Relaxed structures: In0.3125Ga0.6875Sb/AlAs0.0625Sb0.9375 on AlSb(001)

Each layer is strained to the substrate's lattice, and an alloy is one quasirandom cell.

A superlattice of the two layers (Al24As2Ga15In9Sb46), relaxed in r2SCAN:
96
Lattice="8.7186 0 0 0 8.7186 0 0 0 37.2529" pbc="T T T"
In 0.063 4.375 0.788
Ga 4.292 4.379 0.8
In 0.037 8.702 0.839
In 4.326 8.707 0.845
Sb 6.453 4.44 2.334
Sb 2.26 4.358 2.515
Sb 6.543 8.63 2.49
Sb 2.18 0.005 2.612
In 6.527 2.218 4.027
Ga 6.525 6.495 3.998
Ga 2.195 2.202 4.086
Ga 2.192 6.519 4.073
Sb 8.688 6.513 5.547
Sb 4.388 6.528 5.564
Sb 0.072 2.193 5.66
Sb 4.29 2.183 5.679
Ga 4.366 4.391 7.127
Ga 8.711 4.389 7.128
Ga 4.368 8.68 7.12
Ga 8.709 8.68 7.121
Sb 2.181 4.452 8.596
Sb 2.193 8.621 8.616
Sb 6.522 -0.001 8.675
Sb 6.536 4.36 8.656
In 2.2 2.193 10.222
Ga 6.513 2.196 10.201
Ga 2.2 6.52 10.194
Ga 6.52 6.525 10.192
Sb 0.009 6.531 11.655
Sb 4.351 6.456 11.743
Sb 8.615 2.182 11.776
Sb 4.457 2.28 11.865
Ga 4.375 4.411 13.439
In 8.705 4.401 13.443
In 0.007 8.674 13.423
In 4.36 8.687 13.419
Sb 2.187 0.005 15.149
Sb 2.269 4.365 15.061
Sb 6.449 4.477 15.082
Sb 6.541 8.601 15.116
Ga 2.206 2.205 16.622
Ga 2.202 6.523 16.618
In 6.524 2.175 16.669
Ga 6.522 6.546 16.723
Sb 0.119 2.177 18.237
Sb 0.041 6.538 18.174
Sb 4.321 6.559 18.215
Sb 4.249 2.158 18.28
Al 0.035 4.372 19.714
Al 4.328 4.373 19.725
Al 0.138 8.702 19.765
Al 4.224 8.701 19.811
Sb 6.544 4.359 21.207
Sb 6.55 8.717 21.18
Sb 2.178 4.377 21.276
As 2.17 8.701 21.253
Al 2.177 2.069 22.666
Al 6.543 2.168 22.726
Al 6.544 6.549 22.728
Al 2.177 6.65 22.697
Sb 0.015 2.162 24.236
Sb 4.346 2.16 24.231
Sb 0.008 6.557 24.248
Sb 4.353 6.558 24.243
Al 4.365 0.002 25.788
Al 8.714 0.003 25.788
Al 0.011 4.357 25.763
Al 4.349 4.357 25.763
Sb 2.179 0 27.307
Sb 6.54 0.002 27.316
Sb 2.177 4.359 27.309
Sb 6.541 4.358 27.317
Al 2.175 2.177 28.836
Al 2.176 6.542 28.838
Al 6.543 2.162 28.86
Al 6.543 6.557 28.862
Sb 0.014 2.15 30.392
Sb 4.345 2.158 30.372
Sb 0.015 6.569 30.397
Sb 4.344 6.562 30.378
Al 0.002 4.357 31.873
Al 4.358 4.357 31.86
Al 0.098 0.004 31.995
Al 4.258 0.004 31.951
As 2.203 0.01 33.392
Sb 6.511 0.003 33.421
Sb 2.185 4.351 33.38
Sb 6.533 4.358 33.394
Al 2.204 2.084 34.829
Al 2.203 6.638 34.79
Al 6.513 2.191 34.944
Al 6.513 6.529 34.938
Sb 0.049 6.564 36.325
Sb 0.033 2.155 36.359
Sb 4.303 6.478 36.427
Sb 4.323 2.248 36.461
